Relaxed point defects in AlLaN2 (P3121)

Each is one defect in a periodic cell, named by the atoms that it adds and removes. Nearby atoms may have rearranged, and its site needn't be the most stable one. Unless it was free, the lattice is the bulk crystal's, which may come from another functional.

One interstitial N atom (Al18La18N37, charge -3), loosely relaxed in r2SCAN:
73
Lattice="8.4186 4.8605 0 0 9.721 0 0 0 12.8649" pbc="T T T"
Al 4.504 7.709 0.018
N 6.41 4.221 0.804
N 3.659 9.101 0.887
N 0.634 4.025 1.047
La 1.842 6.377 1.006
La 7.562 6.61 1.056
La 4.68 11.363 1.096
N 4.363 6.305 1.326
N 1.559 1.418 1.37
N 7.216 11.176 1.375
Al 5.215 4.862 2.119
Al 2.384 9.701 2.167
Al 7.924 9.708 2.243
N 4.312 3.436 2.912
N 1.567 8.251 2.981
N 7.022 8.309 3.048
La 1.808 3.133 3.173
La 4.585 7.989 3.212
La 7.487 12.917 3.18
N 6.372 5.469 3.518
N 3.575 10.338 3.544
N 0.728 5.459 3.574
Al 1.6 6.908 4.324
Al 7.192 6.917 4.331
Al 4.405 11.819 4.278
N 6.102 11.849 5.003
N 0.475 2.049 5.069
N 3.289 6.898 5.09
La 4.753 4.861 5.364
La 1.959 9.72 5.371
La 7.505 9.722 5.375
N 3.291 2.819 5.655
N 6.101 7.588 5.734
N 0.473 7.674 5.676
Al 1.602 2.813 6.419
Al 7.188 12.519 6.411
Al 4.406 7.623 6.462
N 6.364 4.243 7.221
N 0.732 4.257 7.177
N 3.571 9.099 7.194
La 4.586 11.448 7.534
La 7.486 6.526 7.563
La 1.804 6.605 7.569
N 7.02 11.126 7.692
N 1.568 1.463 7.751
N 4.312 6.282 7.823
Al 7.923 9.734 8.5
Al 5.214 4.858 8.62
Al 2.389 9.743 8.573
N 4.359 3.415 9.416
N 1.559 8.31 9.375
N 7.211 8.266 9.367
La 4.686 8.078 9.641
La 1.837 3.344 9.741
N 0.628 5.7 9.697
La 7.571 12.837 9.689
N 6.403 5.497 9.941
N 3.663 10.335 9.856
Al 7.257 6.927 10.745
Al 4.503 11.731 10.728
Al 1.732 6.659 10.878
N 0.533 2.093 11.495
N 3.421 7.233 11.454
N 6.202 11.734 11.475
N 2.042 4.859 11.794
La 4.584 4.851 11.807
La 2.039 9.721 11.806
La 7.753 9.719 11.804
N 0.538 7.626 12.118
N 6.201 7.708 12.129
N 3.416 2.482 12.158
Al 1.725 3.049 12.734
Al 7.257 12.51 12.863

One interstitial N atom (Al18La18N37, charge +2, atomic moments summing to 0.7 μB), loosely relaxed in r2SCAN:
73
Lattice="8.4186 4.8605 0 0 9.721 0 0 0 12.8649" pbc="T T T"
Al 4.416 7.683 0.018
Al 7.25 12.554 0.044
Al 1.338 2.777 0.145
N 0.554 4.244 0.812
N 6.37 4.27 0.803
N 3.575 9.149 0.772
La 1.839 6.504 1.08
La 7.312 6.582 1.195
La 4.749 11.315 1.248
N 1.467 1.421 1.372
N 4.367 6.358 1.384
N 7.149 11.241 1.429
Al 2.356 9.711 2.141
Al 5.141 4.857 2.151
Al 7.928 9.756 2.217
N 4.346 3.398 2.948
N 1.574 8.228 2.925
N 7.082 8.309 2.998
La 1.818 3.17 3.256
La 4.582 8.018 3.28
La 7.471 12.96 3.265
N 0.779 5.447 3.524
N 6.352 5.502 3.507
N 3.574 10.35 3.485
Al 1.615 6.905 4.305
Al 7.199 6.94 4.334
Al 4.41 11.79 4.314
N 0.477 2.081 5.08
N 3.279 6.916 5.121
N 6.089 11.801 5.091
La 4.753 4.871 5.383
La 1.933 9.725 5.367
La 7.553 9.732 5.382
N 3.281 2.797 5.649
N 0.484 7.664 5.645
N 6.09 7.658 5.69
Al 1.607 2.81 6.43
Al 7.232 12.538 6.437
Al 4.419 7.665 6.463
N 0.777 4.252 7.248
N 6.4 4.27 7.217
N 3.57 9.127 7.212
La 4.644 11.405 7.438
La 1.835 6.563 7.505
La 7.45 6.579 7.512
N 1.561 1.478 7.798
N 4.352 6.328 7.825
N 7.161 11.205 7.804
Al 5.222 4.878 8.564
Al 2.39 9.737 8.576
Al 7.984 9.747 8.585
N 4.38 3.433 9.373
N 1.568 8.283 9.386
N 7.157 8.301 9.389
La 1.843 3.229 9.556
La 4.646 8.038 9.647
La 7.522 12.934 9.614
N 0.764 5.488 9.949
N 6.482 5.494 9.9
N 3.609 10.34 9.925
Al 4.599 11.73 10.537
Al 1.636 6.917 10.735
Al 7.292 6.956 10.716
N 0.587 2.138 11.457
N 3.308 6.94 11.522
N 6.091 11.839 11.564
La 4.948 4.999 11.745
La 1.955 9.704 11.804
La 7.54 9.743 11.777
N 3.421 2.575 12.009
N 0.492 7.641 12.099
N 6.108 7.583 12.085
N 3.141 3.517 12.76

One interstitial N atom (Al18La18N37, charge -2, atomic moments summing to 0.7 μB), loosely relaxed in r2SCAN:
73
Lattice="8.4186 4.8605 0 0 9.721 0 0 0 12.8649" pbc="T T T"
Al 4.501 7.708 0.025
N 6.382 4.23 0.791
N 3.662 9.109 0.881
N 0.726 4.073 1.022
La 1.823 6.459 1.015
La 7.521 6.571 1.067
La 4.683 11.378 1.097
N 4.334 6.295 1.329
N 1.567 1.418 1.352
N 7.232 11.179 1.362
Al 5.195 4.855 2.125
Al 2.389 9.705 2.167
Al 7.96 9.711 2.223
N 4.332 3.417 2.93
N 1.557 8.245 2.957
N 7.061 8.294 3.006
La 1.82 3.142 3.182
La 4.602 8.002 3.213
La 7.47 12.902 3.202
N 6.375 5.47 3.506
N 3.57 10.333 3.546
N 0.739 5.459 3.571
Al 1.609 6.911 4.317
Al 7.206 6.918 4.315
Al 4.411 11.802 4.295
N 6.104 11.825 5.039
N 0.482 2.048 5.068
N 3.295 6.911 5.09
La 4.761 4.86 5.366
La 1.963 9.72 5.385
La 7.53 9.722 5.369
N 3.296 2.813 5.666
N 6.11 7.602 5.712
N 0.483 7.672 5.674
Al 1.606 2.801 6.427
Al 7.207 12.516 6.427
Al 4.42 7.637 6.456
N 0.736 4.243 7.186
N 6.373 4.242 7.229
N 3.588 9.104 7.212
La 7.479 6.525 7.545
La 4.602 11.449 7.532
La 1.817 6.582 7.556
N 7.069 11.138 7.739
N 1.556 1.441 7.756
N 4.331 6.299 7.818
Al 7.946 9.711 8.518
Al 5.204 4.862 8.609
Al 2.391 9.731 8.581
N 4.352 3.421 9.41
N 1.576 8.287 9.389
N 7.219 8.25 9.381
La 1.837 3.255 9.73
N 0.678 5.672 9.728
La 4.687 8.086 9.651
La 7.535 12.859 9.686
N 3.639 10.352 9.88
N 6.379 5.484 9.959
Al 4.491 11.753 10.734
Al 1.706 6.803 10.815
Al 7.248 6.911 10.756
N 0.518 2.027 11.511
N 3.409 7.212 11.47
N 6.186 11.755 11.478
N 1.87 4.883 11.647
La 4.612 4.885 11.784
La 2.038 9.709 11.808
La 7.75 9.715 11.814
N 0.523 7.678 12.104
N 6.196 7.685 12.143
N 3.395 2.583 12.153
Al 1.67 2.89 12.797
Al 7.248 12.526 12.859

One interstitial La atom (Al18La19N36, charge +3), relaxed in r2SCAN:
73
Lattice="8.4186 4.8605 0 0 9.721 0 0 0 12.8649" pbc="T T T"
Al 1.63 2.792 0.034
Al 7.256 12.6 0.019
Al 4.455 7.665 0.11
N 0.823 4.252 0.814
N 6.35 4.254 0.836
N 3.681 9.13 0.929
La 1.846 6.57 1.123
La 7.486 6.517 1.152
La 4.726 11.463 1.175
N 1.597 1.44 1.374
N 4.329 6.305 1.416
N 7.3 11.231 1.358
Al 5.191 4.877 2.213
Al 8.051 9.734 2.181
Al 2.433 9.753 2.248
N 7.211 8.275 2.939
N 4.376 3.422 3.003
N 1.594 8.276 2.983
La 1.88 3.198 3.269
La 4.681 8.046 3.263
La 7.503 12.933 3.261
N 0.826 5.471 3.527
N 6.425 5.488 3.534
N 3.611 10.354 3.59
Al 1.679 6.907 4.312
Al 7.282 6.948 4.284
Al 4.455 11.807 4.348
N 3.345 6.881 5.115
N 0.504 2.071 5.153
N 6.132 11.888 5.152
La 4.816 4.857 5.404
La 1.954 9.712 5.375
La 7.611 9.782 5.358
N 6.124 7.704 5.611
N 3.324 2.805 5.721
N 0.556 7.611 5.681
Al 4.464 7.663 6.424
Al 1.65 2.773 6.5
Al 7.326 12.551 6.491
N 3.715 9.16 7.156
N 0.826 4.208 7.302
N 6.608 4.265 7.422
La 7.338 6.733 7.369
La 4.698 11.431 7.434
La 1.888 6.503 7.47
N 7.184 11.07 7.741
N 4.491 6.319 7.797
N 1.552 1.413 7.932
Al 2.637 9.697 8.514
Al 8.028 9.661 8.602
Al 5.297 4.875 8.666
N 1.694 8.227 9.255
N 4.463 3.375 9.415
N 7.13 8.267 9.4
La 0.237 0.319 9.742
La 1.97 3.359 9.693
La 4.643 8.002 9.695
La 7.187 12.403 9.685
N 0.726 5.527 9.986
N 3.627 10.291 9.992
N 6.344 5.545 10.121
Al 1.615 7.007 10.72
Al 4.399 11.76 10.791
Al 7.122 7.109 10.868
N 0.494 2.036 11.467
N 3.264 7.028 11.606
N 6.05 11.721 11.635
La 4.737 4.864 11.915
N 0.427 7.882 11.936
La 2.243 9.696 12.046
La 7.593 9.752 11.961
N 3.29 2.79 12.106
N 6.122 7.757 12.236

One interstitial La atom (Al18La19N36, charge +2, atomic moments summing to 0.6 μB), loosely relaxed in r2SCAN:
73
Lattice="8.4186 4.8605 0 0 9.721 0 0 0 12.8649" pbc="T T T"
Al 1.615 2.801 0.048
Al 7.251 12.606 0.026
Al 4.44 7.672 0.103
N 0.832 4.278 0.826
N 6.364 4.278 0.838
N 3.659 9.133 0.925
La 7.481 6.53 1.128
La 1.839 6.585 1.114
La 4.726 11.457 1.162
N 1.597 1.456 1.4
N 4.332 6.313 1.414
N 7.302 11.246 1.374
Al 5.196 4.884 2.209
Al 8.051 9.745 2.187
Al 2.432 9.76 2.254
N 7.203 8.283 2.93
N 4.383 3.423 2.992
N 1.596 8.278 2.982
La 1.885 3.208 3.264
La 4.68 8.046 3.263
La 7.504 12.941 3.264
N 0.824 5.478 3.54
N 6.423 5.492 3.539
N 3.623 10.351 3.594
Al 1.681 6.916 4.317
Al 7.287 6.954 4.275
Al 4.465 11.811 4.344
N 0.516 2.082 5.124
N 3.351 6.885 5.114
N 6.143 11.898 5.142
La 4.827 4.857 5.41
La 1.968 9.717 5.395
La 7.611 9.781 5.372
N 6.137 7.694 5.612
N 3.341 2.822 5.711
N 0.57 7.634 5.683
Al 4.477 7.655 6.427
Al 1.666 2.766 6.484
Al 7.336 12.549 6.49
N 3.751 9.156 7.165
N 0.827 4.182 7.301
N 6.589 4.247 7.424
La 7.363 6.719 7.373
La 1.887 6.485 7.486
La 4.708 11.436 7.456
N 7.218 11.055 7.695
N 1.578 1.369 7.835
N 4.492 6.315 7.795
Al 2.639 9.69 8.498
Al 8.036 9.658 8.6
Al 5.289 4.874 8.675
N 1.725 8.216 9.253
N 4.449 3.385 9.435
N 7.156 8.253 9.403
La 0.229 0.302 9.739
La 1.92 3.258 9.693
La 4.647 8.006 9.694
La 7.16 12.382 9.69
N 0.74 5.517 9.974
N 3.621 10.308 9.973
N 6.317 5.56 10.13
Al 1.614 6.999 10.713
Al 4.399 11.76 10.794
Al 7.113 7.106 10.883
N 0.437 2.045 11.567
N 3.26 7.024 11.603
N 6.02 11.738 11.694
La 4.716 4.852 11.9
N 0.424 7.851 11.941
La 7.602 9.761 11.942
La 2.22 9.715 12.032
N 3.265 2.77 12.103
N 6.095 7.793 12.22

One interstitial Al atom (Al19La18N36, charge +3), relaxed in r2SCAN:
73
Lattice="8.4186 4.8605 0 0 9.721 0 0 0 12.8649" pbc="T T T"
Al 1.628 2.667 0.002
N 6.526 4.217 0.824
N 3.571 8.913 0.848
N 1.28 4.254 0.97
Al 3.206 4.189 1.065
La 7.509 6.462 1.07
La 1.701 6.788 1.065
La 4.799 11.145 1.062
N 4.109 5.887 1.166
N 1.522 1.321 1.303
N 7.348 11.1 1.291
Al 5.311 4.792 2.131
Al 2.404 9.686 2.165
Al 8.138 9.694 2.189
N 4.141 3.388 2.612
N 7.266 8.197 2.87
N 1.56 8.273 3.003
La 4.624 7.978 3.256
La 7.529 12.907 3.254
La 1.686 3.026 3.372
N 6.311 5.476 3.498
N 3.651 10.284 3.47
N 0.769 5.449 3.604
Al 4.389 11.806 4.208
Al 1.629 6.899 4.336
Al 7.204 6.901 4.297
N 6.069 11.912 4.969
N 0.428 1.966 5.145
N 3.303 6.986 5.104
La 4.719 4.888 5.405
La 1.984 9.682 5.405
La 7.514 9.748 5.381
N 3.24 2.812 5.543
N 6.081 7.687 5.598
N 0.482 7.667 5.66
Al 1.599 2.796 6.435
Al 7.205 12.548 6.394
Al 4.444 7.701 6.457
N 0.755 4.248 7.21
N 6.34 4.244 7.19
N 3.628 9.157 7.274
La 1.84 6.554 7.5
La 7.454 6.551 7.498
La 4.621 11.458 7.499
N 7.109 11.167 7.723
N 1.59 1.501 7.802
N 4.376 6.339 7.787
Al 7.961 9.731 8.541
Al 5.213 4.883 8.559
Al 2.381 9.764 8.602
N 1.547 8.283 9.333
N 7.15 8.306 9.398
N 4.378 3.467 9.451
La 1.844 3.23 9.59
La 4.653 8.102 9.617
La 7.477 12.854 9.589
N 0.732 5.496 9.897
N 6.519 5.478 9.85
N 3.5 10.426 10.03
Al 1.642 6.91 10.66
Al 7.271 6.94 10.701
Al 4.433 11.831 10.786
N 3.324 6.93 11.397
N 0.529 2.147 11.503
N 6.113 11.706 11.535
La 4.974 4.921 11.623
La 1.914 9.663 11.749
La 7.631 9.717 11.739
N 0.482 7.658 11.988
N 6.117 7.525 12.127
N 3.423 2.98 12.38
Al 4.386 7.524 12.81
Al 7.26 12.492 12.833

N in place of one La atom (Al18La17N37, charge +2), loosely relaxed in r2SCAN:
72
Lattice="8.4186 4.8605 0 0 9.721 0 0 0 12.8649" pbc="T T T"
Al 1.615 2.758 0.019
Al 4.415 7.63 0.04
N 0.715 4.177 0.769
N 6.374 4.236 0.768
N 3.642 9.089 0.939
La 1.79 6.418 1.041
La 4.678 11.405 0.973
La 7.424 6.532 1.064
N 4.328 6.219 1.337
N 7.18 11.181 1.318
N 1.589 1.406 1.405
Al 2.197 9.548 2.027
Al 5.189 4.767 2.126
Al 7.937 9.697 2.123
N 4.348 3.254 2.874
N 1.557 8.107 2.857
N 7.066 8.237 2.856
La 4.617 7.798 3.142
La 1.748 3.197 3.275
La 7.498 12.861 3.259
N 0.741 5.437 3.463
N 6.345 5.47 3.478
N 3.408 10.171 4.165
Al 1.605 6.907 4.316
Al 7.225 6.942 4.255
Al 4.441 11.963 4.396
N 0.41 2.331 5.081
N 3.293 6.756 5.059
N 6.064 11.797 5.116
N 3.384 9.73 5.27
La 4.833 4.86 5.357
La 7.588 9.719 5.36
N 6.065 7.635 5.596
N 3.301 2.943 5.667
N 0.409 7.379 5.653
Al 4.438 7.483 6.308
Al 1.612 2.799 6.411
N 3.467 9.325 6.377
Al 7.216 12.491 6.468
N 6.34 4.246 7.24
N 0.739 4.268 7.266
La 1.749 6.517 7.45
La 7.494 6.588 7.464
La 4.599 11.623 7.572
N 4.352 6.481 7.841
N 1.571 1.599 7.867
N 7.058 11.196 7.867
Al 5.184 4.954 8.591
Al 7.936 9.742 8.601
Al 2.168 9.904 8.759
N 1.574 8.304 9.321
N 4.32 3.498 9.377
N 7.176 8.258 9.407
La 1.793 3.303 9.688
La 7.418 12.909 9.657
La 4.677 8.035 9.759
N 3.636 10.341 9.81
N 0.72 5.535 9.954
N 6.371 5.48 9.953
Al 7.25 6.898 10.734
Al 1.612 6.96 10.708
Al 4.41 11.813 10.687
N 0.5 1.985 11.534
N 3.275 6.984 11.535
N 6.074 11.805 11.509
La 4.762 4.865 11.794
La 1.951 9.714 11.814
La 7.527 9.723 11.793
N 3.279 2.745 12.063
N 6.079 7.635 12.083
N 0.5 7.722 12.064
Al 7.248 12.538 12.856

N in place of one La atom (Al18La17N37, charge -2, atomic moments summing to 1.4 μB), loosely relaxed in r2SCAN:
72
Lattice="8.4186 4.8605 0 0 9.721 0 0 0 12.8649" pbc="T T T"
N 6.345 4.266 0.723
N 3.491 9.116 0.712
N 0.696 4.233 0.759
La 1.826 6.521 1.091
La 7.375 6.596 1.069
La 4.611 11.421 1.119
N 1.449 1.431 1.333
N 7.149 11.202 1.341
N 4.362 6.356 1.352
Al 5.195 4.88 2.113
Al 7.963 9.738 2.141
Al 2.331 9.736 2.159
N 4.347 3.466 2.939
N 1.591 8.182 2.853
N 7.056 8.303 2.898
La 7.513 12.909 3.243
La 1.81 3.137 3.257
La 4.531 8.137 3.309
N 3.7 10.406 3.255
N 6.474 5.451 3.416
N 0.764 5.464 3.474
Al 7.218 6.934 4.234
Al 1.615 6.964 4.312
Al 4.381 11.752 4.282
N 0.417 2.328 5.048
N 3.269 6.744 5.096
N 6.053 11.841 5.059
La 4.805 4.81 5.249
La 7.573 9.706 5.345
N 3.296 2.878 5.627
N 0.404 7.41 5.645
N 6.088 7.452 5.628
N 4.077 9.421 6.203
Al 1.612 2.753 6.384
Al 4.43 7.475 6.35
Al 7.187 12.467 6.427
N 6.341 4.202 7.236
N 0.766 4.259 7.232
N 3.442 9.028 7.284
La 7.488 6.504 7.43
La 1.771 6.561 7.429
La 4.565 11.559 7.472
N 4.341 6.362 7.843
N 7.068 11.157 7.82
N 1.555 1.569 7.866
Al 5.177 4.891 8.581
Al 7.949 9.712 8.563
Al 2.246 9.798 8.632
N 7.126 8.239 9.326
N 4.316 3.447 9.383
N 1.495 8.289 9.351
La 7.4 12.868 9.637
La 1.79 3.243 9.656
La 4.619 8.045 9.669
N 0.691 5.502 9.942
N 6.374 5.451 9.946
N 3.545 10.339 9.911
Al 1.578 6.938 10.707
Al 7.208 6.921 10.692
Al 4.378 11.789 10.724
N 0.452 2.089 11.488
N 3.268 6.923 11.47
N 6.072 11.791 11.479
La 4.733 4.867 11.785
La 1.895 9.727 11.821
La 7.527 9.734 11.791
N 6.045 7.676 12.022
N 3.251 2.798 12.078
N 0.462 7.656 12.071
Al 1.57 2.794 12.863
Al 4.383 7.674 12.855
Al 7.2 12.528 12.851

N in place of one La atom (Al18La17N37, charge -4), loosely relaxed in r2SCAN:
72
Lattice="8.4186 4.8605 0 0 9.721 0 0 0 12.8649" pbc="T T T"
Al 1.623 2.79 0.012
N 3.563 9.127 0.697
N 0.753 4.251 0.757
N 6.418 4.274 0.765
La 1.876 6.55 1.064
La 7.438 6.597 1.065
La 4.666 11.43 1.114
N 1.51 1.46 1.377
N 4.418 6.365 1.368
N 7.202 11.22 1.366
Al 5.238 4.895 2.144
Al 2.405 9.74 2.136
Al 8.03 9.758 2.15
N 1.622 8.212 2.826
N 4.38 3.467 2.926
N 7.136 8.31 2.881
La 1.84 3.121 3.282
La 4.612 8.128 3.279
N 3.772 10.395 3.272
La 7.531 12.932 3.275
N 0.832 5.499 3.491
N 6.469 5.479 3.481
Al 1.712 7.001 4.273
Al 7.225 6.983 4.253
Al 4.442 11.785 4.269
N 0.427 2.31 5.057
N 3.35 6.887 5.081
N 6.112 11.833 5.063
La 4.741 4.854 5.35
La 7.643 9.737 5.405
N 3.3 2.856 5.582
N 0.439 7.411 5.579
N 6.1 7.643 5.624
Al 1.641 2.722 6.389
Al 4.442 7.671 6.438
Al 7.228 12.535 6.505
N 0.557 8.429 6.79
N 0.819 4.22 7.235
N 6.182 4.167 7.222
La 7.545 6.376 7.377
N 3.803 9.103 7.367
La 1.827 6.58 7.46
La 4.572 11.387 7.473
N 4.375 6.331 7.807
N 7.085 11.078 7.776
N 1.589 1.541 7.86
Al 2.261 9.606 8.298
Al 8.002 9.671 8.549
Al 5.157 4.867 8.594
N 7.198 8.202 9.317
N 4.31 3.449 9.425
N 1.609 8.299 9.46
La 7.511 12.858 9.535
La 1.834 3.167 9.619
La 4.628 8.109 9.571
N 6.446 5.409 9.932
N 0.732 5.499 9.935
N 3.605 10.355 9.95
Al 1.644 6.914 10.731
Al 7.243 6.911 10.68
Al 4.439 11.797 10.735
N 0.492 2.073 11.511
N 3.319 6.853 11.515
N 6.142 11.811 11.488
La 1.995 9.733 11.693
La 4.805 4.855 11.766
La 7.577 9.732 11.774
N 6.119 7.659 12.05
N 3.312 2.798 12.121
N 0.526 7.633 12.09
Al 4.439 7.667 12.842
Al 7.265 12.537 12.855

N in place of one La atom (Al18La17N37, charge -6), loosely relaxed in r2SCAN:
72
Lattice="8.4186 4.8605 0 0 9.721 0 0 0 12.8649" pbc="T T T"
Al 7.194 12.498 0.048
N 0.634 4.226 0.748
N 6.353 4.278 0.745
N 3.501 9.179 0.66
La 1.895 6.465 1.134
La 7.34 6.659 1.109
La 4.56 11.601 1.188
N 1.355 1.411 1.26
N 4.435 6.463 1.291
N 7.089 11.191 1.42
Al 5.16 4.991 2.108
Al 2.302 9.757 2.053
Al 7.99 9.752 2.188
N 4.052 3.726 2.73
N 1.603 8.217 2.793
N 7.089 8.322 2.98
N 3.544 10.606 3.129
La 7.509 12.99 3.246
La 1.87 3.035 3.325
La 4.546 8.302 3.284
N 6.435 5.496 3.407
N 0.821 5.507 3.451
Al 7.182 6.917 4.317
Al 1.622 7.029 4.287
Al 4.426 11.322 4.581
N 6.071 12.177 4.929
N 0.387 2.254 5.136
N 3.296 6.956 5.059
La 4.729 4.857 5.354
N 4.964 9.709 5.361
La 7.495 9.71 5.359
N 0.391 7.468 5.593
N 3.3 2.744 5.663
N 6.073 7.258 5.773
Al 4.425 8.086 6.16
Al 1.623 2.686 6.439
Al 7.177 12.512 6.395
N 0.836 4.216 7.274
N 6.436 4.21 7.312
La 1.877 6.68 7.396
La 4.54 11.138 7.45
La 7.5 6.444 7.469
N 3.542 8.838 7.597
N 7.087 11.11 7.735
N 1.603 1.5 7.929
N 4.106 6.029 7.936
Al 7.993 9.689 8.531
Al 5.156 4.735 8.603
Al 2.297 9.681 8.668
N 7.094 8.243 9.294
N 4.407 3.269 9.418
La 4.566 7.853 9.538
N 1.35 8.307 9.463
La 1.875 3.246 9.592
La 7.34 12.788 9.607
N 6.349 5.436 9.976
N 0.638 5.492 9.971
N 3.507 10.259 10.059
Al 7.195 6.941 10.67
Al 1.529 6.915 10.753
Al 4.368 11.721 10.786
N 0.449 2.124 11.434
N 3.229 6.864 11.502
N 6.058 11.771 11.554
La 4.749 4.861 11.789
La 1.852 9.721 11.795
La 7.486 9.725 11.793
N 6.06 7.685 12.021
N 3.224 2.854 12.081
N 0.457 7.584 12.163
Al 1.528 2.804 12.836
Al 4.374 7.728 12.797

N in place of one La atom (Al18La17N37, charge +3, atomic moments summing to 0.7 μB), loosely relaxed in r2SCAN:
72
Lattice="8.4186 4.8605 0 0 9.721 0 0 0 12.8649" pbc="T T T"
Al 1.619 2.765 0.035
Al 4.414 7.637 0.035
N 0.723 4.182 0.802
N 6.374 4.231 0.769
N 3.651 9.097 0.936
La 1.789 6.425 1.004
La 4.678 11.405 0.969
La 7.425 6.529 1.058
N 4.324 6.223 1.331
N 7.185 11.181 1.313
N 1.59 1.413 1.419
Al 2.207 9.552 2.016
Al 5.177 4.77 2.118
Al 7.925 9.7 2.138
N 1.572 8.103 2.833
N 4.347 3.257 2.877
N 7.06 8.237 2.871
La 4.619 7.801 3.132
La 7.495 12.893 3.196
La 1.748 3.188 3.277
N 0.7 5.447 3.512
N 6.327 5.472 3.475
N 3.445 10.172 4.174
Al 1.619 6.9 4.266
Al 7.22 6.923 4.256
Al 4.466 11.964 4.392
N 0.406 2.319 5.086
N 3.253 6.782 5.095
N 6.108 11.802 5.098
N 3.41 9.741 5.28
La 4.816 4.87 5.356
La 7.552 9.656 5.382
N 0.37 7.457 5.567
N 6.052 7.624 5.599
N 3.322 2.92 5.679
Al 4.428 7.491 6.328
Al 1.619 2.783 6.411
N 3.471 9.329 6.383
Al 7.172 12.512 6.479
N 6.332 4.261 7.24
N 0.752 4.268 7.255
La 1.782 6.462 7.497
La 7.505 6.576 7.482
La 4.585 11.62 7.598
N 7.088 11.195 7.835
N 1.574 1.59 7.869
N 4.328 6.473 7.853
Al 5.18 4.956 8.602
Al 7.942 9.737 8.597
Al 2.17 9.892 8.756
N 1.579 8.28 9.286
N 4.323 3.493 9.383
N 7.181 8.26 9.407
La 1.789 3.279 9.712
La 7.425 12.917 9.665
La 4.679 8.046 9.768
N 3.63 10.344 9.813
N 0.739 5.527 9.936
N 6.375 5.482 9.955
Al 7.251 6.9 10.739
Al 1.615 6.959 10.698
Al 4.41 11.81 10.699
N 3.273 6.99 11.531
N 6.08 11.797 11.502
N 0.497 1.996 11.551
La 4.758 4.867 11.796
La 1.946 9.719 11.821
La 7.531 9.72 11.8
N 0.492 7.721 12.04
N 3.279 2.75 12.069
N 6.079 7.643 12.082
Al 7.246 12.537 12.846

N in place of one La atom (Al18La17N37, charge +1, atomic moments summing to 0.7 μB), loosely relaxed in r2SCAN:
72
Lattice="8.4186 4.8605 0 0 9.721 0 0 0 12.8649" pbc="T T T"
Al 1.62 2.766 0.046
Al 4.416 7.642 0.058
N 0.715 4.193 0.779
N 6.363 4.24 0.752
N 3.653 9.095 0.961
La 4.666 11.411 1.009
La 1.777 6.467 1.065
La 7.441 6.528 1.083
N 4.315 6.219 1.339
N 7.167 11.178 1.322
N 1.607 1.415 1.427
Al 5.193 4.777 2.123
Al 7.937 9.7 2.134
Al 2.306 9.637 2.226
N 4.355 3.291 2.886
N 1.543 8.117 2.852
N 7.059 8.245 2.87
La 4.619 7.799 3.16
La 1.759 3.21 3.292
La 7.496 12.858 3.271
N 0.719 5.457 3.476
N 6.379 5.469 3.45
N 3.423 10.288 3.884
Al 1.598 6.931 4.33
Al 7.232 6.931 4.259
Al 4.408 11.909 4.382
N 3.402 9.476 4.895
N 0.413 2.333 5.077
N 3.268 6.693 5.092
N 6.054 11.806 5.116
La 4.84 4.86 5.347
La 7.582 9.712 5.366
N 6.075 7.554 5.608
N 3.292 2.957 5.67
N 0.393 7.375 5.674
N 3.797 9.477 6.069
Al 4.41 7.551 6.296
Al 1.605 2.776 6.415
Al 7.194 12.482 6.478
N 0.725 4.244 7.276
N 6.336 4.244 7.262
La 1.749 6.504 7.442
La 7.477 6.579 7.463
La 4.556 11.586 7.525
N 1.596 1.576 7.871
N 4.346 6.516 7.854
N 7.04 11.178 7.871
Al 5.16 4.956 8.593
Al 7.93 9.733 8.606
Al 2.148 9.898 8.819
N 1.552 8.282 9.318
N 4.291 3.504 9.394
N 7.172 8.255 9.425
La 1.785 3.28 9.708
La 7.399 12.903 9.653
La 4.667 8.036 9.769
N 3.612 10.331 9.867
N 0.719 5.521 9.963
N 6.356 5.483 9.958
Al 7.247 6.894 10.749
Al 1.602 6.96 10.715
Al 4.397 11.815 10.706
N 6.068 11.796 11.51
N 0.499 1.984 11.557
N 3.265 7.006 11.551
La 4.747 4.877 11.805
La 7.529 9.718 11.813
La 1.951 9.697 11.934
N 3.282 2.767 12.088
N 6.081 7.63 12.099
N 0.485 7.708 12.068
Al 7.234 12.533 12.856

N in place of one La atom (Al18La17N37, charge -1, atomic moments summing to 0.7 μB), loosely relaxed in r2SCAN:
72
Lattice="8.4186 4.8605 0 0 9.721 0 0 0 12.8649" pbc="T T T"
Al 1.58 2.78 0.005
Al 4.39 7.664 0.004
N 6.354 4.26 0.736
N 3.517 9.113 0.732
N 0.708 4.224 0.754
La 1.824 6.51 1.082
La 7.384 6.587 1.059
La 4.624 11.408 1.124
N 1.465 1.414 1.342
N 4.363 6.329 1.344
N 7.15 11.189 1.331
Al 5.195 4.863 2.12
Al 7.966 9.728 2.132
Al 2.338 9.718 2.178
N 1.581 8.164 2.843
N 7.068 8.29 2.881
N 4.352 3.44 2.951
La 7.51 12.897 3.233
La 1.805 3.125 3.259
La 4.556 8.099 3.254
N 3.708 10.37 3.28
N 6.458 5.454 3.432
N 0.764 5.461 3.464
Al 7.223 6.942 4.227
Al 1.614 6.955 4.306
Al 4.387 11.725 4.288
N 0.405 2.326 5.065
N 3.276 6.718 5.071
N 6.059 11.823 5.068
La 4.809 4.756 5.228
La 7.611 9.722 5.334
N 3.298 2.849 5.637
N 6.096 7.547 5.613
N 0.409 7.405 5.651
N 3.986 9.407 6.183
Al 4.444 7.415 6.292
Al 1.609 2.754 6.392
Al 7.19 12.48 6.428
N 3.257 9.108 7.107
N 6.319 4.217 7.227
N 0.766 4.256 7.243
La 1.754 6.547 7.44
La 7.476 6.539 7.431
La 4.576 11.6 7.504
N 7.06 11.171 7.823
N 1.536 1.574 7.878
N 4.349 6.442 7.851
Al 5.168 4.923 8.576
Al 7.937 9.722 8.563
Al 2.216 9.845 8.705
N 7.135 8.247 9.34
N 4.303 3.481 9.384
N 1.52 8.297 9.353
La 7.407 12.888 9.641
La 1.783 3.266 9.678
La 4.641 8.043 9.743
N 0.694 5.514 9.936
N 6.366 5.465 9.94
N 3.596 10.334 9.873
Al 1.583 6.945 10.71
Al 7.22 6.92 10.697
Al 4.386 11.801 10.719
N 0.463 2.072 11.493
N 3.27 6.92 11.485
N 6.077 11.804 11.477
La 4.747 4.861 11.797
La 7.531 9.738 11.8
La 1.902 9.717 11.866
N 6.047 7.675 12.023
N 3.257 2.781 12.075
N 0.468 7.668 12.071
Al 7.209 12.528 12.855
